Relaxed structures: amorphous SiO2/HfO2 with an oxide layer of 75% Ti and 25% Nd

Each slab has the added oxide between SiO2 below and HfO2 above. Learned potentials melted, quenched and relaxed it. DFT then relaxed only its middle, for up to 12 steps.

A slab (Hf24Nd2O111Si24Ti6), relaxed in r2SCAN:
167
Lattice="10.5 0 0 0 10.5 0 0 0 29" pbc="T T F"
O 7.251 0.693 5.231
O 4.544 0.043 5.315
O 0.292 7.362 5.262
O 9.718 9.804 5.347
O 1.915 9.595 5.386
O 3.735 7.748 5.456
O 5.562 2.706 5.705
O 0.119 4.393 5.679
Si 0.486 8.895 5.831
Si 3.477 9.357 5.837
Si 5.759 1.071 5.868
Si 8.717 0.44 5.963
O 9.642 1.796 5.961
O 4.323 5.068 5.961
Si 0.344 5.976 6.158
Si 3.5 6.407 6.418
Si 5.507 4.121 6.577
O 1.92 6.02 6.636
Si 10.071 3.192 6.674
O 6.832 5.11 6.708
O 9.479 6.137 7.088
O 8.721 3.647 7.438
O 8.28 10.356 7.434
O 5.866 0.78 7.464
O 0.529 8.757 7.465
O 3.595 9.379 7.465
Si 8.234 5.179 7.575
O 4.152 6.838 7.845
O 0.654 3.058 7.89
O 6.113 8.684 7.851
O 5.189 3.599 8.085
Si 6.819 10.139 8.117
Si 4.563 8.34 8.269
O 0.574 0.648 8.461
O 3.026 2.01 8.538
Si 1.43 1.987 8.769
Si 0.458 9.596 8.837
O 7.804 5.621 9.077
Si 4.037 3.196 9.159
O 7.142 0.189 9.637
O 3.118 4.413 9.609
O 9.569 9.284 9.631
O 4.23 8.475 9.803
O 1.57 8.968 9.862
O 10.153 5.434 10.167
O 1.152 2.346 10.333
O 4.752 2.558 10.486
Si 8.631 5.791 10.47
Si 7.802 0.629 11.066
O 9.313 1.332 11.077
Nd 1.524 4.871 11.054
O 8.546 7.31 11.052
Si 9.206 8.759 11.13
O 4.963 0.006 11.176
Si 4.365 9.046 11.277
Si 1.591 8.529 11.436
Si 0.227 1.903 11.617
Si 5.119 1.53 11.652
O 7.913 4.931 11.678
O 8.11 9.728 11.827
O 6.751 1.58 11.894
O 1.918 7.009 11.927
O 5.314 7.914 11.932
O 0.098 8.856 11.992
O 2.923 9.264 12.028
O 0.07 3.381 12.266
O 1.365 1.092 12.513
O 4.056 1.688 12.916
Ti 7.282 4.977 13.378
Si 5.279 7.396 13.449
Si 2.57 1.452 13.584
O 5.823 4.079 13.567
O 1.014 5.352 13.738
O 4.048 6.333 13.675
O 6.671 6.674 13.872
O 9.725 1.741 14.007
Ti 2.12 6.727 13.989
O 4.978 8.789 14.239
O 2.191 2.901 14.288
Hf 0.142 3.595 14.259
O 8.68 4.402 14.636
O 1.249 8.183 14.618
O 2.611 0.332 14.793
O 8.459 9.923 14.902
Si 9.144 0.868 15.198
Nd 4.291 4.335 15.254
O 2.705 6.082 15.71
O 5.616 0.748 15.881
Ti 4.921 9.559 15.86
O 8.053 1.78 16.033
Hf 1.582 9.559 15.959
O 10.445 0.484 16.196
Ti 7.943 8.807 16.248
O 10.359 3.223 16.278
O 6.476 4.034 16.266
Ti 8.151 3.753 16.381
O 6.199 8.408 16.489
O 3.356 8.707 16.503
O 9.107 7.559 16.695
O 2.335 2.629 17.288
Ti 0.64 2.016 17.37
Hf 6.636 1.186 17.586
Hf 2.984 6.808 17.566
O 4.371 5.316 17.688
O 1.144 8.14 17.66
O 8.018 10.051 17.669
O 8.794 5.061 17.752
O 1.743 0.224 17.917
O 1.399 5.571 18.055
Hf 10.157 6.629 18.13
O 4.923 10.387 18.061
O 5.179 2.504 18.32
O 7.881 2.638 18.341
Hf 3.454 1.373 18.52
O 0.133 2.799 18.971
O 3.386 8.077 19.187
Hf 4.811 4.266 19.355
Hf 1.333 9.362 19.429
Hf 8.496 4.069 19.483
O 9.938 7.991 19.538
O 6.765 8.084 19.487
Hf 1.542 4.179 19.554
Hf 5.079 9.091 19.597
Hf 8.338 9.327 19.576
O 3.146 2.894 19.781
O 6.694 4.901 19.894
O 3.131 0.051 20.041
O 6.732 0.172 19.968
O 10.192 5.276 19.979
O 3.195 5.398 20.028
O 10.216 10.478 19.954
O 1.442 4.149 21.635
O 4.941 4.146 21.633
O 8.438 4.149 21.636
O 1.443 9.399 21.632
O 4.94 9.396 21.634
O 8.439 9.399 21.631
O 1.442 1.425 21.828
O 4.94 1.422 21.829
O 8.44 1.425 21.828
O 1.44 6.674 21.827
O 4.94 6.671 21.828
O 8.44 6.673 21.828
Hf 3.19 0.308 22.119
Hf 6.69 0.308 22.119
Hf 10.19 0.311 22.115
Hf 3.189 5.557 22.117
Hf 6.689 5.557 22.119
Hf 10.189 5.559 22.119
Hf 1.442 2.894 23.219
Hf 4.941 2.893 23.217
Hf 8.441 2.893 23.219
Hf 1.441 8.144 23.215
Hf 4.941 8.142 23.218
Hf 8.441 8.144 23.215
O 3.19 1.744 23.646
O 6.691 1.744 23.645
O 10.19 1.746 23.643
O 3.191 4.185 23.59
O 6.688 4.184 23.591
O 10.19 4.187 23.592
O 3.189 6.993 23.642
O 6.691 6.994 23.644
O 10.19 6.997 23.643
O 3.19 9.434 23.591
O 6.691 9.435 23.59
O 10.19 9.437 23.585

A slab (Hf24Nd2O111Si24Ti6), relaxed in r2SCAN:
167
Lattice="10.5 0 0 0 10.5 0 0 0 29" pbc="T T F"
O 6.674 5.241 5.227
O 9.338 4.465 5.367
O 5.724 2.921 5.471
O 8.583 6.984 5.456
O 5.652 0.36 5.6
O 0.932 2.723 5.743
O 3.814 4.537 5.682
O 0.122 8.522 5.698
O 7.84 9.416 5.694
O 5.369 8.294 5.847
O 1.144 0.239 5.941
Si 5.435 4.437 5.925
Si 8.158 5.497 5.856
O 3.397 1.702 6.034
O 3.029 6.829 6.063
Si 9.041 8.372 6.112
Si 5.002 1.686 6.217
Si 0.051 3.935 6.321
Si 6.322 9.556 6.26
Si 1.845 1.586 6.444
O 1.177 5.092 6.543
Si 1.333 9.261 6.545
Si 2.759 5.348 6.644
O 2.973 9.179 6.588
Si 4.019 7.942 6.678
O 5.596 4.886 7.487
O 8.157 5.403 7.484
O 9.838 3.473 7.716
O 8.956 8.503 7.734
O 5.412 1.902 7.762
O 6.14 9.698 7.878
O 1.737 1.59 8.063
O 4.577 7.365 8.115
O 0.969 8.95 8.102
O 3.217 5.222 8.227
Si 8.679 4.283 8.534
Si 4.744 5.787 8.54
Si 9.995 9.21 8.747
O 9.903 0.354 8.796
O 7.448 3.324 8.992
Si 6.242 2.27 9.112
Si 0.859 1.098 9.33
Si 5.743 9.964 9.408
O 6.744 0.787 9.663
O 5.639 5.859 9.85
O 4.189 10.148 9.804
O 9.091 4.998 9.926
O 1.789 0.173 10.211
O 9.882 8.645 10.24
O 0.187 2.214 10.318
O 5.361 2.79 10.375
O 6.5 8.927 10.433
O 2.096 8.338 10.902
Si 3.007 9.75 11.07
Si 0.564 8.117 11.332
Si 5.494 5.679 11.438
Nd 8.466 0.194 11.52
O 0.223 6.586 11.584
O 4.009 5.214 11.671
Si 6.127 2.929 11.837
Ti 9.421 5.331 11.75
O 7.447 2.055 11.948
Si 0.51 2.532 11.899
Si 5.849 8.647 11.942
O 6.524 4.525 11.967
O 4.324 9.04 11.958
O 2.048 2.843 12.131
O 5.997 7.028 12.239
O 10.06 3.743 12.349
O 0.108 9.148 12.528
O 2.46 10.435 12.533
O 0.055 1.143 12.711
O 6.903 9.541 12.832
O 5.007 2.623 12.993
Hf 3.202 4.093 13.077
O 8.411 5.995 13.072
Si 1.024 10.346 13.24
O 2.017 5.552 13.521
O 5.061 5.243 14.421
Hf 6.885 6.169 14.396
O 6.862 1.24 14.701
Ti 5.165 1.768 14.75
O 1.012 10.085 14.809
O 6.443 7.982 14.899
Ti 7.036 9.735 14.896
O 4.563 0.014 14.988
O 3.27 3.268 14.969
Si 1.413 5.855 14.982
O 0.455 7.136 15.066
O 8.714 9.558 15.323
O 0.624 4.495 15.392
Ti 4.27 4.487 15.891
O 2.729 5.961 15.978
O 5.506 2.987 16.095
O 7.479 5.428 16.09
Hf 0.071 8.812 16.077
O 9.955 2.252 16.369
Ti 4.584 9.83 16.717
O 6.451 9.992 16.744
Nd 7.792 2.861 16.871
Ti 0.515 3.502 16.889
O 8.85 7.827 17.479
O 1.388 8.052 17.507
O 3.902 0.712 17.55
O 4.176 8.235 17.598
O 9.555 4.534 17.718
O 4.289 5.012 17.664
O 10.255 10.001 17.717
O 1.613 4.684 18.133
Hf 8.001 6.037 18.058
Hf 2.643 6.46 18.067
Hf 8.106 9.731 18.061
O 8.34 1.202 18.317
O 1.366 2.039 18.402
O 6.947 4.127 18.595
O 6.33 6.538 19.009
Hf 3.03 1.145 19.291
Hf 10.228 1.172 19.266
O 6.743 9.25 19.313
Hf 5.248 4.666 19.391
Hf 0.459 8.617 19.355
Hf 0.117 4.895 19.514
Hf 5.149 8.231 19.478
O 1.26 6.706 19.603
O 1.43 10.289 19.7
O 3.979 2.932 19.823
O 9.14 6.24 19.784
O 3.931 6.422 19.814
O 9.709 3.024 19.918
O 9.294 9.794 19.907
O 3.987 9.9 19.917
O 0.007 1.193 21.54
O 5.256 1.185 21.535
O 0.001 4.702 21.537
O 5.25 4.688 21.53
O 0.009 8.207 21.547
O 5.257 8.183 21.538
O 2.726 1.192 21.732
O 7.976 1.192 21.736
O 2.72 4.691 21.723
O 7.973 4.697 21.73
O 2.727 8.194 21.735
O 7.979 8.196 21.742
Hf 3.837 2.942 22.012
Hf 9.086 2.947 22.017
Hf 3.84 6.441 22.014
Hf 9.091 6.446 22.026
Hf 3.842 9.942 22.019
Hf 9.095 9.947 22.031
Hf 1.253 1.195 23.125
Hf 6.502 1.19 23.123
Hf 1.253 4.695 23.12
Hf 6.498 4.69 23.119
Hf 1.258 8.196 23.13
Hf 6.504 8.189 23.127
O 2.396 2.946 23.542
O 5.201 2.941 23.489
O 7.643 2.943 23.542
O 10.452 2.954 23.491
O 2.402 6.441 23.541
O 5.205 6.434 23.492
O 10.46 6.45 23.5
O 2.402 9.947 23.547
O 5.207 9.938 23.496
O 10.458 9.954 23.511
O 7.648 6.439 23.551
O 7.648 9.943 23.553

A slab (Hf24Nd2O111Si24Ti6), relaxed in r2SCAN:
167
Lattice="10.5 0 0 0 10.5 0 0 0 29" pbc="T T F"
O 9.456 5.36 5.269
O 6.75 5.894 5.29
O 4.896 7.964 5.264
O 4.37 0.25 5.565
O 0.571 7.324 5.565
O 1.628 4.806 5.651
O 4.18 5.397 5.722
O 2.514 9.02 5.666
Si 5.356 6.507 5.883
O 6.089 2.103 6.031
O 3.513 2.834 6.01
Si 0.357 5.767 6.004
Si 4.083 9.208 5.989
O 0.042 10.028 6.019
Si 8.049 5.33 6.095
Si 1.043 8.726 6.225
Si 3.06 4.377 6.323
Si 4.574 1.642 6.383
O 7.927 3.803 6.604
O 8.487 1.21 6.8
Si 7.349 2.369 7.012
Si 9.803 0.37 7.223
O 8.207 6.273 7.416
O 5.62 6.753 7.466
O 0.142 5.611 7.625
O 4.476 9.098 7.569
O 1.114 8.47 7.817
O 0.369 1.413 7.927
O 2.906 4.525 7.947
O 4.504 1.344 7.987
Si 4.758 7.742 8.403
O 9.441 9.755 8.351
O 6.78 2.412 8.548
Si 9.351 6.058 8.53
O 3.315 7.041 8.57
Si 5.239 2.466 9.031
Si 3.726 5.306 9.035
Si 0.017 8.71 8.975
O 4.925 4.09 9.081
O 9.696 7.391 9.35
Si 0.35 1.772 9.579
O 8.915 5 9.657
O 5.504 8.091 9.791
O 1.731 1.117 10.136
O 0.303 3.329 10.069
O 3.338 9.484 10.159
O 0.738 9.202 10.333
O 9.588 1.08 10.405
O 5.131 1.791 10.489
O 3.366 5.429 10.567
Si 1.983 10.143 10.736
Si 9.644 4.213 10.869
Si 4.58 8.808 10.925
O 8.605 3.163 11.544
Si 8.768 1.572 11.734
Si 5.646 1.03 11.808
O 5.353 9.923 11.767
O 7.265 1.015 11.98
Si 3.878 5.961 11.992
O 4.19 7.638 11.979
O 10.038 5.165 12.122
O 2.218 10.217 12.332
O 5.233 5.442 12.606
O 2.524 5.751 12.841
O 9.509 1.148 13.13
O 4.916 1.643 13.088
O 1.957 2.215 13.156
O 7.71 8.698 13.532
Nd 6.168 7.211 13.763
O 2.157 8.104 13.763
Si 2.283 9.654 13.828
Ti 9.677 5.273 13.97
Ti 3.426 2.156 14.102
O 7.732 5.38 14.146
Si 2.11 6.557 14.162
Hf 0.416 1.907 14.445
O 3.792 3.871 14.392
O 10 3.63 14.522
O 0.608 6.231 14.557
O 3.668 10.159 14.564
O 1.026 10.293 14.651
Nd 7.875 10.373 14.768
O 3.25 6.32 15.286
O 2.253 2.053 15.695
Ti 4.339 4.882 15.726
O 5.626 0.863 15.804
O 5.769 8.759 15.829
O 5.968 3.664 15.896
Ti 7.436 4.996 15.943
O 5.881 6.154 15.906
Si 4.709 10.012 15.867
O 9.673 1.155 15.956
O 9.396 8.77 16.001
O 9.164 5.769 16.052
Ti 0.382 9.68 16.368
O 1.705 8.454 16.53
O 3.592 4.162 17.236
O 3.871 9.798 17.211
Hf 6.044 2.312 17.36
O 7.965 3.484 17.355
Hf 9.351 7.155 17.515
O 0.884 0.697 17.648
O 0.515 3.358 17.645
O 7.576 0.931 17.666
Hf 2.342 2.39 17.736
O 7.466 6.037 17.701
O 0.777 6.261 17.772
Hf 5.957 7.49 17.778
Hf 9.42 2.089 17.855
O 3.981 6.755 17.886
O 4.219 1.685 17.985
Ti 2.241 7.497 18.041
O 7.8 8.458 18.142
O 10.455 8.734 18.317
O 5.809 3.775 18.908
O 5.629 9.033 19.074
Hf 4.124 10.432 19.115
Hf 7.639 4.708 19.238
Hf 0.595 4.784 19.193
Hf 4.049 5.025 19.154
Hf 7.427 10.14 19.21
O 2.491 8.931 19.252
Hf 0.819 10.125 19.339
O 2.397 3.733 19.367
O 9.382 0.712 19.548
O 9.322 3.547 19.493
O 9.322 6.166 19.531
O 5.848 6.248 19.634
O 5.912 0.946 19.707
O 2.361 1.026 19.667
O 2.316 6.231 19.704
O 7.601 5.05 21.322
O 0.6 5.053 21.319
O 4.107 5.054 21.321
O 0.6 10.303 21.318
O 4.11 10.303 21.32
O 7.601 10.301 21.323
O 0.6 2.326 21.511
O 4.103 2.328 21.513
O 7.599 2.326 21.519
O 0.602 7.577 21.511
O 4.104 7.578 21.514
O 7.603 7.576 21.516
Hf 2.352 1.214 21.802
Hf 5.851 1.21 21.808
Hf 9.35 1.211 21.805
Hf 2.353 6.463 21.802
Hf 5.853 6.461 21.806
Hf 9.351 6.462 21.804
Hf 0.601 3.797 22.9
Hf 4.102 3.797 22.903
Hf 7.601 3.797 22.906
Hf 0.604 9.047 22.901
Hf 4.106 9.047 22.903
Hf 7.604 9.046 22.905
O 2.35 2.649 23.326
O 5.849 2.647 23.333
O 9.352 2.649 23.33
O 2.351 5.09 23.272
O 5.851 5.087 23.279
O 9.35 5.089 23.277
O 2.353 7.899 23.328
O 5.853 7.896 23.332
O 9.355 7.899 23.328
O 2.353 10.34 23.271
O 5.852 10.337 23.281
O 9.352 10.339 23.278

A slab (Hf24Nd2O111Si24Ti6), relaxed in r2SCAN:
167
Lattice="10.5 0 0 0 10.5 0 0 0 29" pbc="T T F"
O 3.771 7.743 5.215
O 9.585 5.311 5.318
O 9.465 2.635 5.441
O 9.933 0.17 5.493
O 1.26 6.575 5.492
O 5.697 9.625 5.495
O 1.648 9.165 5.593
O 7.476 1.032 5.856
Si 2.315 7.725 5.911
O 9.752 8.157 5.872
O 6.062 6.858 5.986
Si 5.131 8.196 6.002
Si 10.224 6.617 6.056
Si 9.016 1.282 6.209
O 4.958 1.707 6.192
Si 9.757 3.975 6.247
Si 0.182 9.459 6.209
Si 6.038 0.501 6.318
O 5.662 4.224 6.56
O 0.708 3.971 6.964
Si 4.71 3.021 7.13
O 3.136 3.356 7.158
Si 5.891 5.716 7.16
O 8.655 4.036 7.435
O 2.402 7.455 7.521
O 9.818 6.382 7.628
O 4.741 8.423 7.573
O 9.345 1.273 7.83
O 0.458 9.829 7.785
O 6.136 0.165 7.878
Si 1.774 3.389 8.029
O 4.539 5.926 8.052
O 7.151 5.95 8.149
Si 8.667 5.42 8.269
Si 3.788 7.325 8.328
O 1.317 1.88 8.46
Si 0.189 0.711 8.618
O 5.104 2.772 8.675
Si 5.73 1.241 9.1
O 1.973 4.309 9.31
O 8.742 5.001 9.83
O 3.643 7.619 9.892
O 4.498 0.688 10.014
O 10.385 0.469 10.175
O 6.962 1.317 10.195
O 1.646 9.12 10.629
O 1.421 6.493 10.705
Si 1.853 4.942 10.775
O 7.553 6.949 10.987
Si 2.443 7.755 10.987
Si 7.762 5.358 11.088
O 9.651 8.636 11.126
O 6.233 4.747 11.196
Si 0.296 9.768 11.195
O 7.178 9.419 11.346
O 3.36 5.017 11.44
Si 4.304 1.257 11.514
Si 7.103 0.496 11.606
O 0.74 4.078 11.582
O 4.543 2.832 11.719
Si 8.207 8.219 11.702
Si 4.804 4.415 11.926
O 2.975 0.704 12.14
O 8.677 4.931 12.347
O 5.64 0.718 12.403
O 2.901 7.791 12.511
O 8.173 0.935 12.701
O 0.466 10.37 12.709
Si 10.18 4.434 12.8
O 8.403 7.868 13.259
O 4.88 4.919 13.486
O 9.781 3.047 13.572
O 0.423 5.539 13.673
Hf 9.789 1.109 13.929
Hf 2.472 10.483 13.908
Nd 2.359 6.432 14.222
O 4.324 9.646 14.284
Hf 5.423 1.014 14.567
O 1.188 1.355 14.719
O 3.631 1.639 14.761
O 1.566 8.795 14.778
O 6.241 2.845 14.921
Ti 8.399 7.929 15.059
Ti 5.091 4.246 15.228
O 9.178 9.644 15.211
O 6.648 7.883 15.418
O 3.211 4.258 15.575
Ti 1.828 2.876 15.786
O 9.257 1.451 15.888
O 0.434 3.809 15.891
O 9.359 6.71 16.01
Hf 5.047 8.867 16.036
O 5.984 0.044 16.128
Nd 8.415 3.718 16.079
O 6.285 5.169 16.185
O 2.909 7.199 16.387
Ti 1.81 8.821 16.553
Si 9.407 10.488 16.651
O 3.181 10.036 16.76
O 0.423 10.072 17.155
O 1.684 2.242 17.597
O 8.323 10.135 17.73
O 7.634 2.546 17.767
O 5.037 7.869 17.796
O 1.009 7.678 17.934
O 4.381 2.072 17.997
Hf 9.691 6.475 18.043
O 8.394 4.968 18.132
O 4.468 5.213 18.121
O 7.923 7.546 18.176
Ti 2.996 1.034 18.255
Hf 6.378 6.115 18.25
O 0.748 5.076 18.388
Hf 2.631 6.047 18.36
O 2.796 9.855 19.294
Ti 7.79 3.158 19.381
Hf 1.074 3.297 19.411
Hf 4.658 3.515 19.467
Hf 8.021 9.143 19.46
O 6.397 4.571 19.552
Hf 4.655 8.746 19.574
Hf 0.871 8.944 19.62
O 6.192 9.904 19.613
O 2.773 4.447 19.679
O 9.703 2.654 19.766
O 2.622 1.909 19.916
O 2.834 7.295 19.877
O 9.89 7.381 19.901
O 9.824 10.023 19.884
O 6.27 2.19 19.997
O 6.058 7.216 19.988
O 1.001 3.243 21.583
O 4.507 3.242 21.577
O 8.005 3.243 21.58
O 1.006 8.494 21.593
O 4.508 8.495 21.594
O 8.009 8.497 21.595
O 1.005 0.716 21.781
O 4.506 0.715 21.78
O 8.006 0.716 21.788
O 1.007 5.968 21.781
O 4.507 5.968 21.777
O 8.006 5.97 21.782
Hf 2.756 1.832 22.064
Hf 6.255 1.831 22.065
Hf 9.755 1.834 22.069
Hf 2.757 7.085 22.074
Hf 6.256 7.086 22.074
Hf 9.757 7.086 22.076
Hf 1.005 4.497 23.168
Hf 4.506 4.495 23.162
Hf 8.004 4.495 23.166
Hf 4.505 9.749 23.177
Hf 8.006 9.748 23.18
Hf 1.006 9.75 23.176
O 2.757 3.204 23.533
O 6.255 3.201 23.534
O 9.752 3.203 23.541
O 2.756 8.456 23.547
O 6.257 8.453 23.549
O 2.756 0.399 23.598
O 6.252 0.396 23.601
O 9.757 0.398 23.602
O 2.757 5.644 23.595
O 6.253 5.642 23.595
O 9.755 5.643 23.595
O 9.759 8.455 23.551

A slab (Hf24Nd2O111Si24Ti6), relaxed in r2SCAN:
167
Lattice="10.5 0 0 0 10.5 0 0 0 29" pbc="T T F"
O 0.125 0.099 5.19
O 0.422 7.996 5.247
O 2.744 9.601 5.397
O 8.546 9.056 5.493
O 8.246 1.367 5.614
Si 1.164 9.407 5.655
O 7.656 3.997 5.798
O 8.871 6.288 5.757
Si 9.131 0.048 5.896
Si 9.46 7.758 5.977
O 4.395 0.877 6.346
O 6.388 6.367 6.334
O 4.925 8.612 6.411
Si 7.702 5.45 6.533
Si 7.792 2.586 6.604
Si 3.871 9.848 6.581
O 3.899 6.18 7.054
Si 5.206 7.167 7.094
O 3.931 3.467 7.158
O 6.352 2.299 7.257
O 1.158 9.436 7.267
Si 4.771 2.083 7.39
O 9.299 10.493 7.526
O 9.624 7.905 7.613
O 8.867 2.793 7.815
Si 3.706 4.853 7.99
O 7.91 5.144 8.138
Si 10.282 9.322 8.073
O 3.472 9.816 8.169
O 2.251 5.004 8.688
O 5.641 7.363 8.659
O 4.45 1.598 8.903
Si 8.786 3.986 8.926
O 4.898 4.938 9.145
O 10.248 4.553 9.152
Si 3.73 0.275 9.421
O 10.156 9.46 9.674
Si 1.081 5.152 9.793
Si 5.512 6.278 9.887
O 2.336 0.815 10.077
O 0.953 6.744 10.054
O 7.973 3.472 10.178
O 4.648 10.008 10.529
O 6.908 6.145 10.756
O 4.346 6.71 10.935
O 2.069 8.98 11.033
O 1.158 4.396 11.258
Si 9.813 9.612 11.257
Si 1.9 0.053 11.434
Si 1.191 7.649 11.364
Si 7.99 3.04 11.727
O 8.286 9.879 11.664
O 0.345 0.283 11.78
O 7.178 1.69 11.871
O 10.284 8.208 11.94
O 9.351 5.527 12.068
Si 7.695 5.709 12.137
Si 4.494 9.908 12.139
O 9.54 2.962 12.194
O 3.191 0.411 12.448
Si 10.452 4.309 12.393
O 2.105 6.834 12.408
Si 3.733 6.98 12.41
O 7.191 4.206 12.523
Si 7.39 0.308 12.669
O 4.109 8.503 12.801
O 5.864 10.288 12.871
O 7.287 6.683 13.331
O 4.25 5.965 13.511
O 0.653 4.219 13.845
O 8.057 0.508 14.085
O 1.411 1.092 14.145
Nd 2.936 2.658 14.105
Si 7.301 7.21 14.879
O 4.933 3.977 14.966
O 5.834 7.926 14.988
Ti 4.982 5.865 15.211
O 8.796 7.723 15.154
O 4.534 1.339 15.315
Ti 0.97 0.732 15.8
O 9.846 2.143 15.804
Ti 8.535 0.623 15.877
Hf 0.136 3.968 15.914
O 10.024 10.077 15.876
O 6.837 5.984 15.965
Ti 5.535 2.672 16.078
O 1.923 2.768 16.148
O 7.269 2.291 16.25
O 1.158 5.991 16.246
Nd 4.827 9.665 16.178
O 2.335 9.978 16.263
O 9.276 5.506 16.425
O 3.847 6.185 16.43
Ti 10.087 7.108 16.397
O 7.268 9.876 16.5
O 5.445 3.522 17.709
O 0.937 7.975 17.831
O 0.342 3.819 17.881
Hf 2.341 6.346 17.92
O 8.951 7.646 17.874
O 0.813 0.879 17.961
Hf 7.498 6.184 18.043
O 3.586 8.165 17.991
O 5.976 0.739 18.052
O 8.555 0.842 18.103
O 6.378 8.052 18.097
O 3.344 0.924 18.155
O 8.15 4.289 18.35
O 2.97 4.407 18.252
Hf 2.096 9.704 18.329
Hf 2.002 2.598 18.387
Hf 7.261 2.483 18.453
Ti 7.238 9.741 18.468
O 5.88 5.915 19.265
O 0.664 6.004 19.395
Hf 4.591 4.311 19.516
Hf 9.995 0.841 19.584
Hf 4.692 0.879 19.646
Hf 9.877 4.325 19.572
Hf 4.859 7.848 19.568
Hf 10.106 7.779 19.576
O 0.624 9.59 19.799
O 0.649 2.562 19.936
O 5.892 2.608 19.947
O 3.453 6.248 19.932
O 8.571 9.522 19.909
O 5.913 9.651 19.886
O 8.629 2.51 20.048
O 3.348 2.609 20.038
O 8.639 6.19 19.978
O 3.365 9.617 20.038
O 4.509 0.849 21.681
O 9.761 0.851 21.692
O 4.509 4.356 21.686
O 9.761 4.353 21.694
O 4.509 7.849 21.683
O 9.762 7.848 21.693
O 1.982 0.849 21.879
O 7.234 0.851 21.883
O 1.98 4.353 21.873
O 7.235 4.351 21.883
O 1.979 7.847 21.879
O 7.233 7.851 21.885
Hf 3.098 2.602 22.161
Hf 8.351 2.6 22.173
Hf 3.1 6.101 22.165
Hf 8.351 6.102 22.177
Hf 3.097 9.598 22.163
Hf 8.349 9.601 22.175
Hf 0.517 0.849 23.274
Hf 5.76 0.849 23.267
Hf 0.517 4.35 23.274
Hf 5.763 4.351 23.27
Hf 0.515 7.848 23.277
Hf 5.759 7.85 23.271
O 4.467 2.602 23.635
O 9.721 2.6 23.648
O 4.465 6.109 23.644
O 4.466 9.602 23.636
O 9.722 9.602 23.646
O 1.664 2.603 23.69
O 6.908 2.6 23.694
O 1.663 6.096 23.697
O 6.907 6.099 23.698
O 9.719 6.106 23.653
O 1.665 9.597 23.696
O 6.908 9.601 23.699
